Relaxed structures from a DFT study of interstitial O in amorphous Ga-Zn oxide (Ga:Zn = 1:1)

They can include metastable forms and reference structures, such as a clean host or a free molecule. Learned potentials proposed many of the starting structures, and made any amorphous part.

A periodic cell (Ga36O91Zn36, charge -2), relaxed in r2SCAN:
163
Lattice="12.6629 0 0 0 12.6629 0 0 0 12.6629" pbc="T T T"
Ga 1.27 5.18 0.06
Zn 4.034 6.581 0.055
O 12.042 12.044 0.051
O 0.884 6.966 0.183
Ga 0.595 10.635 0.226
O 2.268 11.28 0.228
O 9.291 0.875 0.433
O 6.564 1.539 0.446
Zn 7.682 12.461 0.413
Zn 2.34 0.542 0.502
O 3.586 2.012 0.711
Ga 3.877 10.615 0.848
Ga 12.274 7.916 1.081
Ga 10.88 0.38 1.155
O 11.931 1.915 1.258
O 7.955 3.743 1.325
O 0.374 4.169 1.37
O 8.833 6.353 1.425
Ga 6.951 6.355 1.535
Ga 9.522 4.573 1.643
Ga 7.747 9.483 1.553
O 0.375 9.511 1.665
O 7.226 11.196 1.754
O 6.538 8.155 2.044
O 3.618 9.182 1.972
O 4.26 11.962 1.993
O 4.176 6.493 2.055
O 1.559 0.684 2.282
Zn 6.816 2.538 2.275
O 11.585 6.918 2.411
Ga 0.661 2.358 2.494
Ga 3.746 2.38 2.511
O 5.143 3.538 2.475
O 9.344 9.155 2.517
O 10.428 12.174 2.698
Ga 4.827 8.087 2.759
Zn 1.879 9.333 2.91
O 10.577 4.221 3.048
Zn 12.291 5.192 2.963
Zn 5.934 12.2 3.032
O 2.254 3.275 3.061
Zn 9.823 7.296 3.068
Ga 4.654 5.131 3.202
O 6.47 5.678 3.198
Ga 2.87 12.539 3.367
Ga 10.127 10.51 3.487
O 7.248 1.104 3.551
O 4.294 1.077 3.702
Zn 9.049 0.373 3.877
O 2.568 10.798 4.014
O 12.587 2.513 4.233
O 1.368 8.131 4.346
O 8.919 6.371 4.43
Ga 7.576 5.205 4.623
O 4.792 8.233 4.601
O 11.53 10.058 4.583
O 5.956 10.966 4.551
Zn 10.266 3.173 4.676
O 8.136 3.478 4.701
O 8.892 11.216 4.684
O 0.607 5.324 4.777
O 3.717 5.296 4.759
Zn 1.621 3.595 4.872
Zn 4.273 10.2 4.926
O 2.154 0.534 5.104
Zn 2.311 6.601 5.078
Ga 12.465 8.57 5.149
Ga 7.015 2.087 5.21
Zn 0.199 0.999 5.292
O 10.143 1.296 5.275
O 11.158 7.303 5.365
Ga 7.438 10.52 5.552
Zn 3.885 1.376 5.728
O 5.397 2.683 5.663
O 7.666 8.658 5.747
Ga 6.079 7.672 5.846
Zn 1.796 11.363 5.768
Ga 11.914 5.716 5.976
O 6.558 5.885 6.039
Zn 9.22 7.467 5.972
O 10.753 4.322 6.233
Zn 4.433 4.259 6.266
O 2.669 3.094 6.409
O 0.122 12.104 6.42
O 7.609 0.852 6.482
Zn 11.354 10.766 6.453
O 3.261 10.4 6.62
Ga 9.439 0.627 6.841
O 2.455 7.085 6.989
O 12.566 9.178 6.962
O 4.577 0.143 7.105
O 7.076 10.962 7.301
O 9.971 11.606 7.388
O 5.339 8.151 7.47
Zn 3.361 8.676 7.521
Ga 9.806 4.752 7.74
O 9.253 6.56 7.739
Ga 6.32 12.647 7.695
O 12.112 6.173 7.755
O 8.263 3.821 7.863
Zn 6.835 5.085 7.895
Ga 1.876 2.991 8.048
O 0.31 2.05 8.098
O 5.045 4.361 8.072
Zn 0.603 0.074 8.183
Ga 3.736 11.394 8.176
Ga 12.392 7.921 8.282
Zn 6.504 9.54 8.543
O 9.743 1.312 8.599
Ga 2.255 6.284 8.599
O 1.515 4.628 8.741
O 2.399 12.47 8.876
O 6.5 1.314 9.029
Zn 5.168 2.675 8.959
Zn 5.228 6.875 9.02
Zn 8.125 2.335 9.114
O 5.38 11.336 9.136
Zn 11.374 2.257 9.203
O 3.178 9.73 9.171
Ga 9.319 7.513 9.306
Zn 10.252 11.936 9.26
O 3.146 2.576 9.4
O 10.702 4.269 9.372
O 10.996 8.393 9.422
Zn 12.519 5.139 9.582
O 0.957 7.285 9.553
O 8.106 8.822 9.581
O 12.11 12.343 9.633
O 6.864 6.041 9.688
O 3.638 6.169 9.755
O 5.612 8.536 10.113
Ga 2.826 0.942 10.221
Zn 3.481 4.366 10.525
Ga 4.07 9.272 10.702
O 10.09 10.795 10.788
O 8.213 3.478 10.873
Ga 9.673 4.619 10.911
O 9.383 6.433 10.856
Ga 5.597 11.889 10.863
O 5.207 3.408 11.022
Ga 11.293 9.453 10.957
Zn 8.287 10.194 11.001
O 4.428 0.64 11.131
Zn 6.584 4.746 11.104
Ga 12.437 0.454 11.225
O 11.459 2.017 11.171
Zn 6.926 7.617 11.151
Zn 1.486 8.023 11.275
O 0.411 9.703 11.3
O 7.346 11.84 11.266
O 0.192 4.456 11.391
O 1.501 1.049 11.462
O 3.281 8.185 11.92
O 4.784 10.549 11.901
Ga 5.027 2.046 12.261
O 3.012 4.985 12.307
Zn 8.342 2.439 12.533
Ga 11.927 3.25 12.541
O 6.196 6.202 12.506
O 10.996 8.444 12.505
O 7.998 8.827 12.456
O 10.338 4.266 12.622
Zn 9.417 7.431 12.564

A periodic cell (Ga36O91Zn36, charge -2), relaxed in HSE06:
163
Lattice="12.6629 0 0 0 12.6629 0 0 0 12.6629" pbc="T T T"
Ga 1.26 5.181 0.063
Zn 4.022 6.581 0.063
O 12.045 12.046 0.053
O 0.876 6.964 0.182
Ga 0.59 10.634 0.232
O 2.26 11.273 0.251
O 9.303 0.864 0.415
O 6.567 1.542 0.437
Zn 7.684 12.464 0.404
Zn 2.348 0.538 0.5
O 3.603 2.002 0.705
Ga 3.87 10.608 0.852
Ga 12.273 7.915 1.08
Ga 10.882 0.38 1.155
O 11.938 1.91 1.26
O 7.972 3.723 1.335
O 0.369 4.167 1.368
O 8.828 6.344 1.423
Ga 6.949 6.365 1.533
Ga 9.522 4.572 1.644
Ga 7.752 9.483 1.553
O 0.375 9.504 1.661
O 7.234 11.193 1.745
O 6.541 8.16 2.044
O 3.622 9.175 1.971
O 4.266 11.947 1.995
O 4.188 6.497 2.058
O 1.574 0.688 2.28
Zn 6.803 2.54 2.268
O 11.58 6.915 2.401
Ga 0.665 2.348 2.496
Ga 3.742 2.381 2.501
O 5.132 3.542 2.478
O 9.343 9.162 2.517
O 10.425 12.172 2.693
Ga 4.834 8.088 2.759
Zn 1.878 9.327 2.914
O 2.253 3.275 3.045
Zn 12.281 5.189 2.962
Zn 5.945 12.188 3.031
O 10.567 4.223 3.053
Zn 9.821 7.298 3.062
Ga 4.652 5.133 3.201
O 6.468 5.674 3.186
Ga 2.881 12.533 3.356
Ga 10.124 10.515 3.486
O 7.25 1.113 3.552
O 4.291 1.078 3.682
Zn 9.05 0.37 3.885
O 2.578 10.796 4.006
O 12.61 2.5 4.231
O 8.908 6.385 4.427
O 1.353 8.134 4.354
Ga 7.567 5.223 4.619
O 4.812 8.241 4.595
O 11.523 10.056 4.581
O 5.962 10.974 4.563
Zn 10.219 3.198 4.694
O 8.114 3.496 4.712
O 8.889 11.213 4.679
O 0.597 5.325 4.782
O 3.715 5.302 4.753
Zn 1.619 3.598 4.856
Zn 4.28 10.2 4.924
O 2.174 0.522 5.094
Zn 2.293 6.597 5.09
Ga 7.013 2.088 5.206
Ga 12.452 8.57 5.153
Zn 0.238 0.993 5.289
O 10.117 1.315 5.276
O 11.154 7.302 5.366
O 5.393 2.676 5.647
Ga 7.441 10.528 5.561
Zn 3.896 1.364 5.717
O 7.664 8.669 5.763
Zn 1.814 11.358 5.761
Ga 6.082 7.684 5.853
Ga 11.908 5.719 5.978
O 6.567 5.905 6.037
Zn 9.212 7.463 5.979
O 10.744 4.336 6.242
Zn 4.42 4.239 6.258
O 2.654 3.091 6.406
Zn 11.369 10.781 6.446
O 0.146 12.102 6.425
O 7.607 0.862 6.482
O 3.274 10.404 6.623
Ga 9.435 0.637 6.842
O 2.453 7.09 6.997
O 12.549 9.17 6.964
O 4.583 0.142 7.111
O 7.083 10.975 7.306
O 9.984 11.623 7.378
O 5.339 8.156 7.472
Zn 3.363 8.681 7.524
O 9.266 6.565 7.75
Ga 6.323 12.655 7.693
Ga 9.811 4.76 7.752
O 12.117 6.176 7.75
O 8.272 3.833 7.877
Zn 6.832 5.077 7.887
Ga 1.875 2.994 8.047
O 0.318 2.048 8.107
O 5.051 4.349 8.056
Zn 0.611 0.075 8.193
Ga 3.743 11.394 8.177
Ga 12.382 7.917 8.283
Zn 6.505 9.541 8.541
O 9.744 1.317 8.596
Ga 2.24 6.281 8.595
O 1.507 4.628 8.734
O 2.411 12.469 8.876
O 6.504 1.32 9.019
Zn 5.16 2.675 8.963
Zn 5.222 6.883 9.029
Zn 8.13 2.339 9.114
O 5.38 11.331 9.136
Zn 11.378 2.248 9.209
O 3.18 9.733 9.173
Ga 9.317 7.511 9.315
Zn 10.26 11.941 9.253
O 3.138 2.576 9.4
O 10.704 4.275 9.379
O 10.995 8.381 9.432
O 0.951 7.286 9.548
Zn 12.521 5.14 9.588
O 8.102 8.814 9.586
O 12.109 12.362 9.64
O 6.853 6.038 9.682
O 3.629 6.161 9.735
O 5.609 8.54 10.121
Ga 2.831 0.942 10.217
Zn 3.481 4.371 10.53
Ga 4.066 9.271 10.701
O 10.092 10.781 10.769
O 8.22 3.482 10.88
Ga 9.677 4.617 10.916
O 9.373 6.426 10.858
Ga 5.588 11.877 10.861
O 5.205 3.41 11.023
Ga 11.291 9.445 10.96
Zn 8.293 10.187 11.007
O 4.436 0.642 11.118
Zn 6.589 4.746 11.102
Zn 6.924 7.614 11.147
Ga 12.444 0.457 11.234
O 11.479 2.021 11.179
Zn 1.477 8.023 11.276
O 0.403 9.704 11.31
O 7.329 11.819 11.273
O 0.184 4.46 11.4
O 1.512 1.03 11.458
O 3.277 8.178 11.906
O 4.758 10.554 11.898
Ga 5.034 2.04 12.25
O 2.998 4.991 12.307
Zn 8.351 2.437 12.54
O 6.203 6.202 12.508
O 10.998 8.437 12.504
O 8.002 8.822 12.463
Ga 11.928 3.252 12.55
O 10.338 4.261 12.625
Zn 9.418 7.426 12.565
